Relaxed surfaces of Nb (Im-3m)

Miller indices refer to the conventional cell with roughly a = 3.3 Å. A slab's termination, or an adsorbate's site, needn't be the most stable one. Unless it was free, the lattice is the bulk crystal's, which may come from another functional.

A (110) slab with O added as an adsorbate (Nb24O), relaxed in RPBE with the first 12 atoms held:
25
Lattice="3.8431 5.435 0 -6.7255 2.7175 0 0 0 21.8403" pbc="T T F"
Nb 0 0 6.251
Nb -3.843 2.718 6.251
Nb -0.961 2.718 6.251
Nb 1.922 2.718 6.251
Nb -1.922 5.435 6.251
Nb 0.961 5.435 6.251
Nb -1.922 1.359 8.481
Nb 0.961 1.359 8.481
Nb -2.882 4.076 8.481
Nb 0 4.076 8.481
Nb 2.882 4.076 8.481
Nb -0.961 6.794 8.481
Nb -0.001 0.008 10.839
Nb -4.803 5.428 10.825
Nb -3.849 2.722 10.878
Nb -0.973 2.724 10.854
Nb -1.93 5.442 10.87
Nb 0.95 5.444 10.867
Nb -0.007 4.058 12.997
Nb 2.913 4.128 13.146
Nb -0.955 6.787 13.077
Nb 0.915 1.317 13.159
Nb -2 1.436 13.157
Nb -2.879 4.095 13.151
O -0.525 0.358 14.285

A (110) slab with O added as an adsorbate (Nb24O), relaxed in RPBE with the first 12 atoms held:
25
Lattice="3.8431 5.435 0 -6.7255 2.7175 0 0 0 21.8403" pbc="T T F"
Nb 0 0 6.251
Nb -3.843 2.718 6.251
Nb -0.961 2.718 6.251
Nb 1.922 2.718 6.251
Nb -1.922 5.435 6.251
Nb 0.961 5.435 6.251
Nb -1.922 1.359 8.481
Nb 0.961 1.359 8.481
Nb -2.882 4.076 8.481
Nb 0 4.076 8.481
Nb 2.882 4.076 8.481
Nb -0.961 6.794 8.481
Nb 0 0 10.828
Nb 1.922 2.718 10.803
Nb -3.839 2.709 10.876
Nb -0.963 2.715 10.875
Nb -1.919 5.437 10.875
Nb 0.957 5.443 10.876
Nb -1.951 1.361 13.147
Nb -5.777 4.057 13.112
Nb -2.871 4.057 13.075
Nb -0.012 4.096 13.075
Nb 2.895 4.095 13.112
Nb -0.931 6.791 13.147
O 0 0 14.29
